Relaxed structures from a DFT study of Hf on Ta's site at the top of the slip by 1/2[1-11] on (110) in Ta (Im-3m)

They can include metastable forms and reference structures, such as a clean host or a free molecule. Learned potentials proposed many of the starting structures, and made any amorphous part.

A guest at one site (HfTa107), relaxed in r2SCAN with the slip held:
108
Lattice="7.6326 -5.3971 0 1.9081 10.7941 0 -1.4311 0 21.1746" pbc="T T T"
Ta 5.724 -4.046 1.085
Ta 1.908 -1.351 1.086
Ta 4.772 -1.35 1.089
Ta 7.632 -1.348 1.09
Ta 0.952 1.348 1.087
Ta 3.817 1.346 1.086
Ta 6.681 1.352 1.085
Ta 2.86 4.046 1.086
Ta 5.724 4.048 1.084
Ta 8.588 4.051 1.086
Ta 1.909 6.748 1.089
Ta 4.771 6.745 1.09
Ta 3.817 -2.699 3.431
Ta 6.674 -2.699 3.43
Ta 0 0 3.425
Ta 2.863 -0.008 3.429
Ta 5.724 0.002 3.426
Ta 1.91 2.696 3.418
Ta 4.77 2.699 3.423
Ta 7.629 2.701 3.417
Ta 0.954 5.397 3.427
Ta 3.817 5.396 3.426
Ta 6.678 5.404 3.428
Ta 2.868 8.096 3.429
Ta 4.773 -1.346 5.749
Ta 7.633 -1.345 5.742
Ta 3.818 1.343 5.739
Ta 0.964 1.357 5.722
Ta 6.678 1.362 5.736
Ta 2.862 4.035 5.736
Ta 8.577 4.041 5.72
Ta 5.722 4.054 5.738
Ta 1.908 6.742 5.742
Ta 4.769 6.743 5.749
Ta 5.725 -4.043 5.763
Ta 1.907 -1.354 5.761
Ta 3.818 -2.697 8.099
Ta 6.675 -2.588 8.096
Hf -0.001 -0.003 8.114
Ta 2.903 -0.019 8.114
Ta 5.731 0.058 8.095
Ta 1.904 2.677 8.091
Ta 4.771 2.7 8.087
Ta 7.636 2.72 8.091
Ta 3.81 5.34 8.094
Ta 0.954 5.397 8.089
Ta 6.635 5.417 8.115
Ta 2.868 7.984 8.094
Ta 5.253 -2.727 10.586
Ta 1.456 0.019 10.623
Ta 4.313 -0.008 10.594
Ta 7.163 -0.02 10.58
Ta 0.482 2.691 10.586
Ta 3.345 2.71 10.581
Ta 6.198 2.686 10.581
Ta 2.379 5.415 10.58
Ta 5.227 5.404 10.595
Ta 8.083 5.38 10.624
Ta 1.426 8.104 10.585
Ta 4.287 8.126 10.585
Ta 6.202 -1.355 12.932
Ta 3.339 -1.345 12.933
Ta -0.479 1.347 12.942
Ta 5.251 1.348 12.932
Ta 2.388 1.358 12.939
Ta 4.292 4.049 12.932
Ta 7.152 4.038 12.94
Ta 1.431 4.052 12.934
Ta 0.478 6.742 12.934
Ta 6.201 6.742 12.933
Ta 3.339 6.753 12.932
Ta 2.385 9.448 12.941
Ta 7.157 -0.002 15.249
Ta 3.337 2.702 15.249
Ta 6.204 2.695 15.25
Ta 2.385 5.398 15.249
Ta 5.244 -2.7 15.251
Ta 1.43 0.003 15.256
Ta 4.294 0.001 15.251
Ta 0.473 2.701 15.251
Ta 5.247 5.396 15.251
Ta 8.11 5.395 15.256
Ta 1.436 8.094 15.252
Ta 4.295 8.097 15.252
Ta 6.201 -1.351 17.591
Ta 3.341 -1.349 17.591
Ta -0.477 1.35 17.593
Ta 5.248 1.348 17.589
Ta 2.387 1.351 17.591
Ta 1.43 4.049 17.592
Ta 4.293 4.048 17.589
Ta 7.154 4.046 17.591
Ta 0.477 6.747 17.593
Ta 3.34 6.747 17.59
Ta 6.2 6.745 17.591
Ta 2.386 9.446 17.594
Ta 5.247 -2.698 19.927
Ta 1.432 0.001 19.927
Ta 4.294 -0.001 19.927
Ta 7.157 0 19.926
Ta 0.477 2.699 19.926
Ta 3.338 2.698 19.924
Ta 6.202 2.698 19.924
Ta 2.385 5.397 19.926
Ta 5.245 5.397 19.925
Ta 8.109 5.397 19.926
Ta 1.432 8.095 19.927
Ta 4.293 8.096 19.929

A guest at one site (HfTa107), relaxed in r2SCAN with the slip held:
108
Lattice="7.6326 -5.3971 0 1.9081 10.7941 0 -1.4311 0 21.1746" pbc="T T T"
Ta 5.723 -4.043 1.088
Ta 1.912 -1.351 1.088
Ta 4.77 -1.349 1.083
Ta 7.629 -1.348 1.088
Ta 0.954 1.349 1.08
Ta 3.818 1.345 1.088
Ta 6.68 1.352 1.084
Ta 5.724 4.049 1.085
Ta 8.583 4.045 1.074
Ta 2.866 4.051 1.075
Ta 1.908 6.746 1.085
Ta 4.769 6.744 1.084
Ta 3.814 -2.702 3.428
Ta 6.687 -2.702 3.438
Ta -0.018 -0.026 3.382
Ta 2.855 0.003 3.438
Ta 5.726 0.004 3.428
Ta 1.927 2.724 3.383
Ta 4.775 2.7 3.423
Ta 7.633 2.704 3.426
Ta 0.954 5.403 3.423
Ta 3.815 5.392 3.426
Ta 6.674 5.397 3.423
Ta 2.861 8.089 3.424
Ta 1.924 -1.4 5.748
Ta 4.77 -1.349 5.746
Ta 7.616 -1.299 5.75
Ta 5.725 4.048 5.747
Ta 1.908 6.746 5.746
Ta 5.672 -4.046 5.752
Ta 3.869 1.348 5.752
Hf 0.954 1.35 5.754
Ta 6.685 1.357 5.751
Ta 2.854 4.034 5.756
Ta 8.595 4.061 5.756
Ta 4.764 6.738 5.751
Ta 3.82 -2.696 8.098
Ta 6.689 -2.704 8.096
Ta 2.851 0.004 8.096
Ta 5.722 0 8.097
Ta 4.772 2.704 8.107
Ta 7.633 2.7 8.102
Ta 0.953 5.409 8.104
Ta 3.817 5.396 8.102
Ta 6.677 5.394 8.106
Ta 2.863 8.082 8.103
Ta -0.013 -0.033 8.15
Ta 1.92 2.73 8.151
Ta 5.251 -2.697 10.578
Ta 1.429 -0.003 10.599
Ta 4.289 -0.002 10.577
Ta 7.154 -0.001 10.584
Ta 0.478 2.702 10.599
Ta 3.346 2.697 10.605
Ta 6.203 2.698 10.584
Ta 2.386 5.394 10.585
Ta 5.247 5.396 10.585
Ta 8.101 5.399 10.604
Ta 1.432 8.099 10.584
Ta 4.296 8.097 10.583
Ta 3.34 -1.351 12.93
Ta 6.201 -1.346 12.93
Ta 2.385 1.346 12.94
Ta 5.247 1.349 12.931
Ta -0.477 1.352 12.939
Ta 1.432 4.049 12.936
Ta 4.294 4.048 12.938
Ta 7.155 4.047 12.936
Ta 0.477 6.747 12.93
Ta 3.34 6.746 12.93
Ta 6.202 6.747 12.931
Ta 2.385 9.444 12.936
Ta 5.247 -2.697 15.247
Ta 4.293 0 15.248
Ta 7.155 0.002 15.247
Ta 6.202 2.699 15.25
Ta 2.385 5.396 15.249
Ta 1.431 8.094 15.249
Ta 4.294 8.094 15.247
Ta 1.431 -0.001 15.251
Ta 0.477 2.7 15.251
Ta 3.34 2.699 15.252
Ta 5.247 5.397 15.25
Ta 8.11 5.397 15.251
Ta 3.339 -1.349 17.59
Ta 6.201 -1.348 17.587
Ta -0.477 1.349 17.589
Ta 2.386 1.349 17.588
Ta 5.247 1.349 17.59
Ta 1.431 4.048 17.589
Ta 4.293 4.048 17.589
Ta 7.156 4.048 17.589
Ta 0.477 6.746 17.588
Ta 3.34 6.747 17.589
Ta 6.201 6.747 17.587
Ta 2.385 9.444 17.588
Ta 5.247 -2.698 19.922
Ta 1.432 -0.001 19.922
Ta 4.292 -0.001 19.929
Ta 7.153 -0.001 19.924
Ta 0.476 2.695 19.92
Ta 3.34 2.697 19.924
Ta 6.202 2.7 19.922
Ta 2.384 5.395 19.922
Ta 5.247 5.4 19.923
Ta 8.112 5.399 19.92
Ta 1.433 8.096 19.925
Ta 4.294 8.097 19.929

A guest at one site (HfTa107), relaxed in r2SCAN with the slip held:
108
Lattice="7.6326 -5.3971 0 1.9081 10.7941 0 -1.4311 0 21.1746" pbc="T T T"
Ta 0.973 1.375 1.04
Ta 8.569 4.022 1.039
Ta 5.732 -4.051 1.095
Ta 1.901 -1.345 1.095
Ta 4.771 -1.347 1.085
Ta 7.631 -1.343 1.083
Ta 3.822 1.349 1.083
Ta 6.68 1.352 1.082
Ta 2.861 4.045 1.082
Ta 5.719 4.047 1.082
Ta 1.91 6.74 1.083
Ta 4.77 6.744 1.086
Ta 3.816 -2.699 3.432
Ta 6.664 -2.647 3.434
Hf 0 -0.001 3.426
Ta 2.913 0.003 3.433
Ta 5.731 0.011 3.432
Ta 1.903 2.689 3.431
Ta 4.77 2.698 3.434
Ta 7.637 2.708 3.432
Ta 0.954 5.397 3.433
Ta 3.81 5.386 3.431
Ta 6.627 5.394 3.433
Ta 2.877 8.044 3.433
Ta 5.732 -4.052 5.745
Ta 1.9 -1.345 5.746
Ta 4.773 -1.348 5.753
Ta 7.632 -1.346 5.759
Ta 3.822 1.348 5.76
Ta 0.972 1.373 5.797
Ta 6.68 1.351 5.758
Ta 2.861 4.045 5.757
Ta 5.719 4.048 5.759
Ta 8.568 4.025 5.797
Ta 1.909 6.743 5.76
Ta 4.768 6.745 5.753
Ta 3.817 -2.699 8.107
Ta 6.675 -2.699 8.102
Ta 0 0 8.11
Ta 2.864 -0.002 8.102
Ta 5.725 0.001 8.104
Ta 1.913 2.7 8.114
Ta 4.77 2.697 8.106
Ta 7.628 2.698 8.114
Ta 0.955 5.398 8.103
Ta 3.816 5.396 8.104
Ta 6.676 5.399 8.101
Ta 2.865 8.097 8.101
Ta 5.247 -2.699 10.585
Ta 1.431 0 10.588
Ta 4.292 -0.001 10.584
Ta 7.156 -0.001 10.587
Ta 0.474 2.698 10.588
Ta 3.34 2.7 10.589
Ta 6.202 2.697 10.588
Ta 2.385 5.398 10.585
Ta 5.249 5.397 10.584
Ta 8.11 5.398 10.586
Ta 1.435 8.097 10.589
Ta 4.293 8.095 10.584
Ta 3.339 -1.349 12.931
Ta 6.201 -1.349 12.931
Ta -0.477 1.349 12.931
Ta 2.385 1.35 12.932
Ta 5.248 1.35 12.932
Ta 1.431 4.047 12.932
Ta 4.293 4.048 12.932
Ta 7.156 4.047 12.931
Ta 0.477 6.746 12.933
Ta 3.34 6.746 12.931
Ta 6.201 6.746 12.931
Ta 2.385 9.445 12.932
Ta 5.247 -2.698 15.246
Ta 1.432 0 15.246
Ta 4.293 0 15.247
Ta 7.156 0 15.247
Ta 0.477 2.698 15.247
Ta 3.339 2.698 15.246
Ta 6.201 2.699 15.246
Ta 2.386 5.398 15.248
Ta 5.247 5.398 15.245
Ta 8.109 5.397 15.246
Ta 1.431 8.095 15.247
Ta 4.294 8.095 15.249
Ta 3.339 -1.35 17.591
Ta 6.2 -1.35 17.587
Ta -0.478 1.347 17.583
Ta 2.386 1.348 17.586
Ta 5.248 1.35 17.586
Ta 1.43 4.048 17.586
Ta 4.293 4.05 17.585
Ta 7.156 4.05 17.583
Ta 0.479 6.747 17.587
Ta 3.34 6.748 17.591
Ta 6.201 6.747 17.584
Ta 2.385 9.445 17.584
Ta 5.244 -2.697 19.924
Ta 1.432 -0.004 19.924
Ta 4.294 0.002 19.922
Ta 7.155 0 19.922
Ta 0.481 2.703 19.91
Ta 3.339 2.698 19.921
Ta 6.198 2.695 19.91
Ta 2.384 5.395 19.922
Ta 5.247 5.401 19.923
Ta 8.11 5.397 19.915
Ta 1.435 8.095 19.924
Ta 4.293 8.095 19.922

A guest at one site (HfTa107), relaxed in r2SCAN with the slip held:
108
Lattice="7.6326 -5.3971 0 1.9081 10.7941 0 -1.4311 0 21.1746" pbc="T T T"
Ta 5.669 -4.049 1.09
Ta 1.924 -1.403 1.089
Ta 4.77 -1.349 1.091
Ta 7.616 -1.296 1.091
Hf 0.954 1.35 1.089
Ta 3.872 1.351 1.089
Ta 6.686 1.361 1.091
Ta 2.856 4.038 1.09
Ta 5.725 4.048 1.09
Ta 8.593 4.057 1.09
Ta 1.908 6.746 1.09
Ta 4.763 6.734 1.091
Ta 3.814 -2.7 3.437
Ta 6.684 -2.702 3.428
Ta 2.857 0.003 3.428
Ta 5.727 0.002 3.437
Ta 4.775 2.699 3.44
Ta 7.634 2.701 3.44
Ta 0.953 5.403 3.44
Ta 3.815 5.395 3.44
Ta 6.674 5.397 3.44
Ta 2.863 8.09 3.44
Ta -0.018 -0.025 3.481
Ta 1.925 2.722 3.482
Ta 5.723 -4.045 5.754
Ta 1.911 -1.35 5.754
Ta 4.77 -1.349 5.757
Ta 7.628 -1.349 5.753
Ta 0.954 1.349 5.763
Ta 3.818 1.347 5.754
Ta 6.679 1.351 5.756
Ta 5.725 4.048 5.757
Ta 8.584 4.043 5.766
Ta 2.866 4.052 5.766
Ta 1.908 6.746 5.756
Ta 4.77 6.744 5.756
Ta 3.816 -2.696 8.099
Ta 6.679 -2.699 8.103
Ta 0.001 0.001 8.105
Ta 2.862 0.001 8.104
Ta 5.723 -0.001 8.098
Ta 1.908 2.698 8.105
Ta 4.771 2.697 8.103
Ta 7.633 2.699 8.103
Ta 0.951 5.395 8.101
Ta 3.816 5.396 8.103
Ta 6.679 5.399 8.102
Ta 2.864 8.096 8.101
Ta 5.248 -2.698 10.582
Ta 1.431 0 10.585
Ta 4.292 -0.001 10.584
Ta 7.155 0 10.582
Ta 0.477 2.699 10.584
Ta 3.34 2.698 10.585
Ta 6.201 2.7 10.585
Ta 2.385 5.397 10.584
Ta 5.248 5.397 10.585
Ta 8.109 5.397 10.583
Ta 1.431 8.096 10.584
Ta 4.294 8.094 10.582
Ta 3.34 -1.35 12.93
Ta 6.202 -1.349 12.927
Ta -0.477 1.349 12.927
Ta 2.385 1.349 12.928
Ta 5.247 1.348 12.93
Ta 1.432 4.049 12.928
Ta 4.293 4.048 12.929
Ta 7.155 4.047 12.928
Ta 0.477 6.746 12.928
Ta 3.34 6.748 12.93
Ta 6.202 6.747 12.928
Ta 2.385 9.444 12.928
Ta 5.247 -2.699 15.242
Ta 1.431 0 15.243
Ta 4.293 -0.002 15.249
Ta 7.154 -0.001 15.245
Ta 0.476 2.697 15.241
Ta 3.34 2.697 15.244
Ta 6.202 2.699 15.244
Ta 2.384 5.396 15.243
Ta 5.247 5.399 15.244
Ta 8.111 5.399 15.241
Ta 1.432 8.097 15.244
Ta 4.294 8.097 15.249
Ta 3.339 -1.35 17.583
Ta 6.198 -1.349 17.587
Ta -0.477 1.349 17.578
Ta 2.387 1.346 17.587
Ta 5.248 1.351 17.585
Ta 4.293 4.048 17.584
Ta 7.152 4.044 17.573
Ta 1.435 4.052 17.574
Ta 0.476 6.747 17.584
Ta 3.338 6.745 17.585
Ta 6.201 6.75 17.587
Ta 2.389 9.444 17.587
Ta 5.255 -2.702 19.933
Ta 1.425 0.004 19.932
Ta 4.294 0.002 19.924
Ta 7.155 0.006 19.919
Ta 0.495 2.724 19.877
Ta 3.344 2.699 19.919
Ta 6.203 2.702 19.919
Ta 2.384 5.394 19.919
Ta 5.242 5.397 19.919
Ta 8.091 5.372 19.876
Ta 1.432 8.09 19.919
Ta 4.292 8.093 19.924

A guest at one site (HfTa107), relaxed in r2SCAN with the slip held:
108
Lattice="7.6326 -5.3971 0 1.9081 10.7941 0 -1.4311 0 21.1746" pbc="T T T"
Ta 5.723 -4.05 1.095
Ta 1.889 -1.373 1.14
Ta 4.764 -1.346 1.085
Ta 7.634 -1.347 1.094
Ta 0.96 1.346 1.084
Ta 6.684 1.349 1.099
Ta 3.834 1.374 1.141
Ta 5.723 4.044 1.099
Ta 8.581 4.047 1.098
Ta 2.862 4.054 1.098
Ta 1.91 6.749 1.099
Ta 4.771 6.74 1.098
Ta 3.82 -2.699 3.435
Ta 6.679 -2.698 3.439
Ta -0.002 0.004 3.435
Ta 2.862 0 3.445
Ta 5.726 -0.004 3.435
Ta 1.904 2.699 3.435
Ta 4.773 2.702 3.449
Ta 7.632 2.698 3.439
Ta 0.955 5.399 3.437
Ta 3.817 5.397 3.438
Ta 6.678 5.395 3.438
Ta 2.859 8.091 3.448
Ta 5.725 -4.048 5.75
Ta 7.632 -1.351 5.75
Ta 1.909 -1.347 5.757
Ta 4.771 -1.349 5.756
Ta 3.815 1.348 5.758
Ta 6.679 1.347 5.755
Ta 0.953 1.35 5.756
Ta 2.861 4.047 5.754
Ta 5.725 4.047 5.755
Ta 8.585 4.049 5.754
Ta 1.909 6.747 5.756
Ta 4.773 6.748 5.754
Ta 3.818 -2.698 8.1
Ta 6.678 -2.699 8.098
Ta -0.001 0 8.1
Ta 2.862 0.001 8.1
Ta 5.725 0.001 8.101
Ta 1.908 2.699 8.1
Ta 4.769 2.699 8.1
Ta 7.633 2.697 8.1
Ta 0.954 5.396 8.098
Ta 3.816 5.398 8.1
Ta 6.678 5.397 8.099
Ta 2.863 8.096 8.099
Ta 5.248 -2.698 10.582
Ta 1.431 -0.001 10.581
Ta 4.294 0 10.58
Ta 7.156 0 10.581
Ta 0.476 2.698 10.58
Ta 3.339 2.698 10.581
Ta 6.201 2.7 10.58
Ta 2.385 5.397 10.58
Ta 5.247 5.398 10.582
Ta 8.109 5.396 10.579
Ta 1.433 8.095 10.58
Ta 4.294 8.095 10.58
Ta 3.34 -1.35 12.925
Ta 6.201 -1.349 12.93
Ta -0.477 1.349 12.924
Ta 2.385 1.347 12.923
Ta 5.249 1.348 12.926
Ta 1.429 4.046 12.926
Ta 4.293 4.047 12.925
Ta 7.155 4.05 12.926
Ta 0.477 6.748 12.925
Ta 3.34 6.747 12.926
Ta 6.202 6.748 12.93
Ta 2.387 9.446 12.922
Ta 5.247 -2.699 15.241
Ta 1.431 0 15.236
Ta 4.296 -0.004 15.245
Ta 7.156 0.002 15.242
Ta 0.473 2.699 15.245
Ta 3.342 2.703 15.232
Ta 6.202 2.699 15.241
Ta 2.385 5.397 15.242
Ta 5.246 5.395 15.243
Ta 8.108 5.401 15.245
Ta 1.428 8.092 15.231
Ta 4.297 8.095 15.245
Ta 2.404 1.373 17.54
Ta 2.367 9.42 17.539
Ta 3.333 -1.346 17.596
Ta 6.202 -1.347 17.585
Ta -0.47 1.346 17.596
Ta 5.253 1.35 17.582
Ta 4.291 4.045 17.582
Ta 7.15 4.048 17.581
Ta 1.43 4.054 17.582
Ta 0.478 6.75 17.581
Ta 3.339 6.74 17.582
Ta 6.2 6.744 17.586
Ta 5.247 -2.699 19.927
Hf 1.431 0 19.927
Ta 4.349 0.002 19.928
Ta 7.163 0.011 19.927
Ta 3.331 2.688 19.928
Ta 6.201 2.699 19.927
Ta 0.46 2.753 19.928
Ta 2.385 5.397 19.927
Ta 5.24 5.386 19.928
Ta 8.054 5.395 19.927
Ta 4.31 8.041 19.927
Ta 1.439 8.106 19.927
